Relaxed point defects in Zn2SiO4 (Pbca)

Each is one defect in a periodic cell, named by the atoms that it adds and removes. Nearby atoms may have rearranged, and its site needn't be the most stable one. Unless it was free, the lattice is the bulk crystal's, which may come from another functional.

Si in place of one O atom (O63Si17Zn32, charge +3, atomic moments summing to 0.6 μB), loosely relaxed in r2SCAN:
112
Lattice="-6.1083 0 -9.6763 -6.1083 0 9.6763 -6.1083 10.9044 0" pbc="T T T"
Si -11.285 9.517 -8.52
Zn -9.495 7.137 -7.869
O -11.138 8.179 -7.574
O -9.958 5.237 -7.547
O -11.619 10.741 -7.478
O -7.096 2.755 -7.001
Zn -8.647 1.641 -6.68
Si -6.952 4.106 -6.076
Zn -10.099 4.771 -5.626
Zn -11.309 10.2 -5.634
O -5.641 3.983 -5.101
O -8.234 4.391 -5.104
O -9.658 9.472 -4.971
O -13.129 9.766 -5.042
O -8.748 1.482 -4.711
O -10.092 6.55 -4.656
O -12.678 6.938 -4.696
O -5.269 1.094 -4.53
Zn -7.137 0.63 -4.127
Zn -8.249 6.207 -4.109
Si -10.064 1.371 -3.762
Si -11.392 6.82 -3.702
Si -4.009 1.323 -3.56
Zn -6.129 3.872 -3.253
Zn -11.951 3.746 -3.082
Zn -9.523 9.142 -3.032
O -10.294 2.718 -2.855
O -11.197 8.156 -2.75
O -9.832 0.155 -2.685
O -11.635 5.601 -2.632
O -5.519 5.579 -2.64
O -3.702 0.129 -2.502
O -4.375 2.683 -2.42
O -6.787 0.13 -2.268
O -7.372 2.738 -2.288
O -8.573 5.614 -2.279
O -8.119 8.181 -2.072
O -14.246 8.204 -2.031
Zn -6.473 9.227 -1.862
Zn -9.048 3.786 -1.828
Zn -12.538 9.161 -1.754
Si -7.147 1.4 -1.348
Si -8.329 6.808 -1.188
Si -14.433 6.831 -1.147
Zn -5.209 6.608 -0.966
Zn -10.072 0.6 -0.811
Si -5.069 2.378 -0.831
Zn -11.277 6.169 -0.802
Zn -3.7 0.497 -0.591
O -6.994 6.477 -0.276
O -8.233 1.113 -0.218
O -11.628 1.534 -0.244
O -13.133 6.532 -0.221
O -15.741 6.878 -0.164
O -9.607 6.919 -0.191
O -1.921 0.978 -0.078
O -5.157 3.792 0.075
O -8.706 3.938 0.118
O -6.435 9.333 0.126
O -2.575 3.893 0.188
O -11.284 4.367 0.172
O -12.591 9.534 0.194
O -9.967 9.747 0.342
O -16.068 9.809 0.257
Zn -13.119 4.734 0.727
Zn -7.109 4.789 0.743
Zn -8.042 10.026 0.895
Zn -14.243 10.284 0.868
Si -9.994 4.071 1.125
Si -3.842 3.925 1.194
Si -11.329 9.564 1.226
Zn -11.827 1.717 1.724
Zn -9.524 7.173 1.781
O -10.188 2.743 2.078
O -11.188 8.199 2.14
O -4.016 2.62 2.158
O -9.73 5.292 2.182
O -11.581 10.753 2.313
O -12.868 5.336 2.55
O -6.701 5.27 2.54
O -8.552 10.677 2.636
O -8.12 8.144 2.739
O -14.672 10.804 2.691
O -14.278 8.205 2.783
Zn -5.56 1.673 2.927
O -7.182 2.707 2.892
Zn -12.597 7.188 3.013
Zn -6.419 7.163 3.014
Zn -8.894 1.764 3.146
Si -6.982 4.131 3.689
Si -14.47 9.547 3.72
Si -8.323 9.466 3.704
Zn -10.09 4.793 4.013
Zn -11.326 9.941 4.11
O -5.651 3.975 4.624
O -8.256 4.45 4.639
O -9.618 9.345 4.694
O -13.175 9.823 4.685
O -5.253 1.08 4.918
O -10.096 6.56 5.015
O -12.688 6.975 5
O -8.815 1.632 5.2
Zn -7.139 0.714 5.611
Zn -8.246 6.24 5.586
Si -11.387 6.797 5.958
Zn -9.494 9.168 6.661
O -11.174 8.091 6.999
O -6.677 0.186 7.412
O -8.591 5.653 7.418
O -7.177 2.708 7.616
Zn -8.716 3.822 7.865
Si -6.86 1.365 8.534

Si in place of one O atom (O63Si17Zn32, charge +5, atomic moments summing to 0.5 μB), loosely relaxed in r2SCAN:
112
Lattice="-6.1083 0 -9.6763 -6.1083 0 9.6763 -6.1083 10.9044 0" pbc="T T T"
Si -11.464 9.538 -8.442
Zn -9.657 7.14 -7.854
O -9.819 5.251 -7.566
O -11.263 8.171 -7.562
O -11.589 10.758 -7.364
O -7.034 2.713 -6.724
Zn -8.796 1.753 -6.611
Si -6.989 4.207 -6.072
Zn -10.197 4.744 -5.755
Zn -11.425 10.238 -5.498
O -8.31 4.427 -5.163
O -5.699 4.501 -5.025
O -9.734 9.391 -5.01
O -13.278 9.88 -4.907
O -10.188 6.547 -4.737
O -5.249 1.188 -4.626
O -8.818 1.461 -4.593
O -12.748 6.979 -4.613
Zn -8.437 6.071 -4.167
Zn -7.041 1.055 -3.99
Si -3.94 1.429 -3.693
Si -11.418 6.819 -3.698
Si -10.092 1.287 -3.612
Zn -14.759 9.543 -3.244
Zn -11.799 3.753 -3.013
Zn -9.667 9.289 -3.032
O -4.034 2.772 -2.753
O -11.156 8.129 -2.716
O -3.744 0.213 -2.611
O -10.211 2.583 -2.563
O -11.56 5.602 -2.613
O -9.93 0.028 -2.524
O -5.366 5.365 -2.502
O -7.994 8.181 -2.4
O -8.482 5.626 -2.3
O -6.933 0.013 -2.237
O -7.189 2.556 -2.13
O -14.144 8.208 -2.017
Zn -8.732 3.761 -1.888
Zn -5.535 3.532 -1.786
Zn -12.421 9.126 -1.645
Si -8.217 6.846 -1.256
Si -7.05 1.225 -1.138
Si -14.347 6.86 -1.122
Zn -3.991 0.748 -0.763
Zn -10.062 1.297 -0.787
Zn -11.17 6.202 -0.813
Zn -5.084 6.267 -0.791
O -6.927 6.579 -0.323
O -9.511 7.107 -0.328
O -2.184 1.136 -0.188
O -5.707 1.476 -0.243
O -15.674 6.988 -0.176
O -8.312 1.058 -0.132
O -11.817 1.528 -0.114
O -13.051 6.592 -0.108
O -2.565 3.934 0.073
O -8.604 3.954 0.094
O -5.182 4.299 0.076
O -11.205 4.359 0.072
O -6.603 9.468 0.188
O -16.326 9.803 0.173
O -10.128 9.898 0.191
O -12.744 9.475 0.253
Zn -13.064 4.551 0.592
Zn -7.026 4.845 0.8
Zn -14.495 10.153 0.757
Zn -8.261 10.228 0.77
Si -9.92 4.106 1.049
Si -3.858 4.024 1.056
Si -11.391 9.605 1.168
Zn -9.457 7.283 1.7
Zn -5.752 1.718 1.773
Zn -11.826 1.727 1.899
O -4.041 2.677 1.977
O -9.69 5.38 2.044
Zn -12.782 7.142 1.96
O -11.18 8.189 1.971
O -10.137 2.81 2.078
O -11.639 10.761 2.296
O -12.884 5.271 2.406
O -6.645 5.262 2.635
O -8.591 10.778 2.625
O -7.121 2.685 2.749
O -14.535 10.633 2.682
O -14.315 8.017 2.841
O -8.131 8.223 2.764
Zn -8.776 1.644 2.994
Zn -6.505 7.162 3.102
Si -6.902 4.019 3.685
Si -14.542 9.383 3.709
Si -8.373 9.559 3.686
Zn -9.89 4.65 3.795
Zn -11.229 10.289 4.077
O -8.199 4.298 4.634
O -5.612 3.878 4.68
O -9.666 9.393 4.699
O -13.243 9.454 4.887
O -8.756 1.456 4.986
O -10.075 6.354 5.023
O -5.303 1.042 5.141
O -12.656 6.959 5.457
Si -11.43 5.804 5.641
Zn -8.246 6.113 5.623
Zn -7.096 1.128 5.807
Si -12.895 8.447 6.154
O -6.743 0.123 7.491
O -7.106 2.638 7.494
O -8.408 5.638 7.491
Zn -8.707 3.768 7.758
Zn -11.449 9.885 8.224
Si -6.994 1.358 8.566

Si in place of one O atom (O63Si17Zn32, charge -1, atomic moments summing to 0.5 μB), loosely relaxed in r2SCAN:
112
Lattice="-6.1083 0 -9.6763 -6.1083 0 9.6763 -6.1083 10.9044 0" pbc="T T T"
Si -11.37 9.522 -8.521
Zn -9.468 7.286 -7.902
O -11.192 8.188 -7.571
O -11.628 10.748 -7.469
O -9.638 5.455 -7.381
O -7.099 2.717 -6.907
Zn -8.787 1.696 -6.691
Si -6.916 4.078 -5.993
Zn -10.077 4.671 -5.614
Zn -11.282 10.179 -5.629
O -8.211 4.371 -5.054
O -13.132 9.8 -5.094
O -5.621 3.962 -5.022
O -9.621 9.405 -5.023
O -8.782 1.436 -4.738
O -12.683 6.936 -4.665
O -5.212 1.038 -4.628
O -10.08 6.508 -4.611
Zn -7.096 0.724 -4.151
Zn -8.231 6.145 -4.074
Si -10.068 1.35 -3.749
Si -3.915 1.357 -3.691
Si -11.38 6.807 -3.688
Zn -5.843 3.676 -3.053
Zn -11.947 3.731 -2.987
Zn -9.503 9.18 -3.03
O -4.079 2.796 -2.924
O -10.285 2.678 -2.797
O -11.178 8.164 -2.762
O -9.866 0.095 -2.714
O -3.633 0.162 -2.603
O -11.652 5.619 -2.59
O -5.547 5.574 -2.6
O -7.422 2.595 -2.524
O -6.869 0.064 -2.337
O -8.593 5.588 -2.239
O -14.218 8.112 -2.131
O -8.117 8.145 -2.069
Zn -8.907 3.705 -1.841
Zn -12.557 9.174 -1.801
Zn -6.452 9.174 -1.824
Si -7.125 1.386 -1.388
Si -8.307 6.778 -1.152
Si -14.422 6.804 -1.145
Zn -10.192 0.592 -0.878
Zn -11.264 6.193 -0.783
Zn -5.159 6.224 -0.789
Zn -3.914 0.745 -0.727
O -8.391 1.07 -0.39
O -11.715 1.517 -0.206
Si -5.505 2.227 -0.155
O -7.019 6.446 -0.213
O -13.116 6.563 -0.201
O -9.605 6.934 -0.179
O -15.717 6.996 -0.181
O -2.03 0.991 -0.149
O -8.702 3.957 0.133
O -11.272 4.395 0.198
O -6.542 9.362 0.158
O -12.673 9.471 0.17
O -16.169 9.796 0.231
O -10.066 9.797 0.204
O -2.504 3.932 0.298
O -5.015 4.514 0.296
Zn -14.308 10.334 0.747
Zn -6.97 4.561 0.767
Zn -13.089 4.787 0.791
Zn -8.211 10.116 0.765
Si -9.978 4.083 1.138
Si -11.367 9.548 1.153
Si -3.759 4.189 1.306
Zn -11.867 1.72 1.758
Zn -9.501 7.161 1.785
Zn -5.762 1.77 2.024
O -11.185 8.163 2.044
O -10.189 2.727 2.051
O -9.726 5.279 2.228
O -11.598 10.723 2.268
O -4.005 2.984 2.414
O -6.7 5.217 2.606
O -12.756 5.299 2.625
O -8.569 10.716 2.584
O -14.672 10.76 2.608
O -8.111 8.152 2.728
O -14.197 8.213 2.762
O -7.171 2.667 3.029
Zn -6.445 7.107 3.02
Zn -8.869 1.727 3.065
Zn -12.547 7.185 3.051
Si -8.319 9.503 3.653
Si -14.422 9.552 3.686
Si -6.96 4.094 3.776
Zn -10.085 4.754 4.079
Zn -11.28 10.159 4.089
O -9.62 9.355 4.626
O -13.137 9.815 4.648
O -5.659 4.041 4.748
O -8.257 4.435 4.69
O -5.255 1.087 4.975
O -8.728 1.433 5.005
O -12.678 6.941 5.025
O -10.075 6.527 5.09
Zn -7.067 0.715 5.604
Zn -8.221 6.167 5.698
Si -11.388 6.788 6.011
Zn -9.478 9.137 6.596
O -11.173 8.136 6.944
O -6.677 0.157 7.436
O -8.583 5.547 7.522
O -7.205 2.71 7.639
Zn -8.937 3.656 7.995
Si -6.926 1.354 8.53

One Zn vacancy (O128Si32Zn63, charge -2), relaxed in r2SCAN:
223
Lattice="0 10.9044 -9.6763 0 -10.9044 -9.6763 -12.2166 0 -9.6763" pbc="T T T"
O -11.626 -0.109 -26.782
Zn -11.28 -0.725 -24.968
O -9.619 -1.484 -24.355
O -11.734 3.93 -24.358
O -11.295 1.064 -23.972
O -8.704 1.5 -24.005
Zn -7.06 0.693 -23.403
Si -11.377 -4.105 -23.053
Si -10.007 1.37 -23.029
Zn -9.501 -1.748 -22.396
Zn -11.85 3.794 -22.289
O -11.18 -2.758 -22.114
O -10.204 2.707 -22.088
O -11.633 -5.321 -21.982
O -9.747 0.14 -21.974
O -3.672 0.149 -21.975
O -11.825 5.629 -21.941
O -6.708 0.146 -21.573
O -8.132 -2.744 -21.416
O -7.171 2.716 -21.44
Zn -6.443 -1.739 -21.142
Zn -8.881 3.753 -21.092
Si -8.344 -4.101 -20.501
Si -6.961 1.372 -20.515
Zn -11.28 -4.777 -20.149
Zn -10.09 0.682 -20.143
Zn -4.004 0.705 -20.146
O -7.06 -4.401 -19.552
O -8.25 1.063 -19.57
O -2.156 1.1 -19.576
O -11.765 1.382 -19.553
O -11.765 -9.398 -19.535
O -9.647 -3.97 -19.529
O -5.656 1.497 -19.545
O -9.54 7.034 -19.494
O -8.697 -6.931 -19.164
O -6.56 -1.501 -19.172
O -11.298 -6.526 -19.115
O -10.062 -1.1 -19.137
O -3.969 -1.044 -19.125
O -8.666 3.935 -19.137
O -11.31 4.074 -19.105
O -5.185 4.371 -19.14
Zn -7.017 -6.189 -18.564
Zn -8.215 -0.707 -18.576
Zn -2.126 -0.673 -18.562
Zn -7.054 4.815 -18.6
Si -9.994 -6.807 -18.179
Si -5.262 -1.363 -18.191
Si -11.372 -1.348 -18.198
Si -10.003 4.057 -18.197
Si -3.887 4.095 -18.203
Si -11.386 9.566 -18.165
Zn -11.879 -9.146 -17.559
Zn -9.506 -3.717 -17.555
Zn -3.344 -3.707 -17.645
Zn -5.762 1.743 -17.58
Zn -11.83 1.812 -17.62
Zn -9.55 7.182 -17.625
O -10.186 -8.17 -17.275
O -11.18 -2.699 -17.266
O -4.077 2.737 -17.288
O -5.05 -2.693 -17.247
O -10.123 2.72 -17.203
O -11.182 8.252 -17.197
O -9.752 -5.597 -17.103
O -3.672 -5.561 -17.148
O -11.609 -0.118 -17.145
O -5.524 -0.137 -17.135
O -9.785 5.299 -17.145
O -3.638 5.307 -17.129
O -6.684 5.298 -16.755
O -6.695 -5.602 -16.744
O -8.531 -0.161 -16.742
O -2.472 -0.131 -16.728
O -7.137 -8.162 -16.587
O -8.118 -2.732 -16.589
O -2.031 -2.703 -16.592
O -7.102 2.718 -16.568
O -1.036 2.765 -16.595
O -8.152 8.185 -16.591
Zn -8.823 -9.171 -16.303
Zn -6.421 -3.726 -16.318
Zn -8.777 1.716 -16.281
Zn -2.707 1.756 -16.303
Zn -6.48 7.19 -16.341
Si -6.947 -6.805 -15.661
Si -8.308 -1.376 -15.669
Si -2.216 -1.356 -15.669
Si -6.925 4.089 -15.678
Si -8.328 9.535 -15.671
Si -0.816 4.102 -15.642
Zn -3.995 -6.131 -15.324
Zn -11.268 -0.681 -15.313
Zn -5.158 -0.684 -15.307
Zn -10.097 4.746 -15.326
Zn -3.961 4.781 -15.281
Zn -10.11 -6.116 -15.247
O -2.135 -6.529 -14.784
O -5.637 -6.933 -14.695
O -8.242 -6.511 -14.727
O -9.615 -1.476 -14.705
O -3.515 -1.472 -14.689
O -7.004 -1.092 -14.734
O -0.919 -1.069 -14.73
O -11.758 3.986 -14.71
O -5.623 3.98 -14.7
O -8.232 4.368 -14.745
O -2.122 4.384 -14.709
O -7.025 9.83 -14.735
O -0.455 -3.967 -14.358
O -6.574 6.939 -14.368
O -5.207 -9.815 -14.3
O -3.95 -4.363 -14.311
O -6.56 -3.983 -14.345
O -11.299 1.069 -14.27
O -5.191 1.091 -14.289
O -8.684 1.473 -14.315
O -2.593 1.501 -14.338
O -10.064 6.517 -14.294
O -3.95 6.531 -14.274
O -10.105 -4.389 -14.214
Zn -2.098 -4.78 -13.762
Zn -8.235 -4.719 -13.693
Zn -7.037 0.674 -13.723
Zn -0.93 0.728 -13.749
Zn -8.213 6.13 -13.74
Zn -2.067 6.135 -13.647
Si -3.901 -9.536 -13.365
Si -5.254 -4.093 -13.373
Si -3.888 1.378 -13.353
Si -5.278 6.823 -13.382
Si -11.434 -4.103 -13.277
Si -9.991 1.348 -13.346
Zn -11.885 3.695 -12.757
Zn -5.796 -7.186 -12.721
Zn -9.526 -1.763 -12.724
Zn -3.384 -1.73 -12.724
Zn -5.76 3.713 -12.73
Zn -3.394 9.174 -12.749
O -11.222 -2.674 -12.488
O -5.101 8.193 -12.486
O -4.097 -8.185 -12.438
O -5.061 -2.742 -12.445
O -10.192 2.71 -12.433
O -4.074 2.728 -12.422
O -5.464 -5.319 -12.312
O -9.731 0.138 -12.278
O -3.648 0.153 -12.293
O -5.589 5.611 -12.321
O -8.515 -5.317 -11.878
O -2.445 -5.314 -11.918
O -6.682 0.143 -11.891
O -0.629 0.12 -11.925
O -8.593 5.596 -11.902
O -1.038 -8.211 -11.777
O -8.108 -2.764 -11.826
O -2.014 -2.744 -11.765
O -1.041 2.684 -11.776
O -2.569 5.637 -11.841
O -7.135 2.716 -11.746
O -2.072 8.196 -11.75
Zn -2.714 -7.195 -11.471
Zn -6.46 -1.759 -11.48
Zn -0.333 -1.744 -11.473
Zn -8.823 3.711 -11.459
Zn -2.683 3.735 -11.418
Zn -0.332 9.078 -11.387
Si -0.849 1.338 -10.85
Si -0.845 -9.559 -10.838
Si -8.333 -4.075 -10.81
Si -2.204 -4.099 -10.846
Si -6.949 1.357 -10.823
Si -2.331 6.876 -10.78
Zn -5.144 -4.761 -10.481
Zn -10.118 0.693 -10.456
Zn -4.003 0.7 -10.462
Zn -5.234 6.109 -10.49
O -6.959 -4.353 -9.938
O -0.905 -4.38 -9.907
O -3.498 -3.975 -9.863
O -8.254 1.078 -9.895
O -2.152 1.071 -9.909
O -3.714 7.063 -9.914
O -5.649 1.487 -9.845
O -1.172 6.721 -9.698
O -2.581 -6.925 -9.502
O -6.575 -1.475 -9.505
O -0.456 -1.498 -9.499
O -3.968 -1.083 -9.467
O -2.518 4.013 -9.478
O -5.163 4.349 -9.474
O -0.468 9.475 -9.463
O -10.097 -1.039 -9.434
Zn -0.709 4.98 -9.114
Zn -0.937 -6.135 -8.869
Zn -8.241 -0.723 -8.9
Zn -2.106 -0.689 -8.905
Si -5.272 -1.356 -8.53
Si -3.834 4.112 -8.539
Zn -3.395 -3.712 -7.893
Zn -5.736 1.761 -7.872
O -5.081 -2.712 -7.606
O -4.05 2.76 -7.604
O -5.514 -0.137 -7.46
O -8.568 -0.149 -7.061
O -2.486 -0.139 -7.082
O -0.581 5.297 -7.115
O -0.58 -5.584 -7.041
O -2.02 -2.699 -6.947
O -0.995 2.699 -6.895
Zn -0.36 7.166 -6.693
Zn -0.329 -3.692 -6.594
Zn -2.68 1.748 -6.631
Si -2.219 -1.352 -6.017
Si -0.826 4.095 -6.047
Zn -5.175 -0.685 -5.626
O -0.914 -1.058 -5.095
O -3.52 -1.478 -5.038
O -0.479 -3.924 -4.659
O -2.592 1.477 -4.654
Zn -0.941 0.668 -4.035
O -0.602 0.109 -2.203
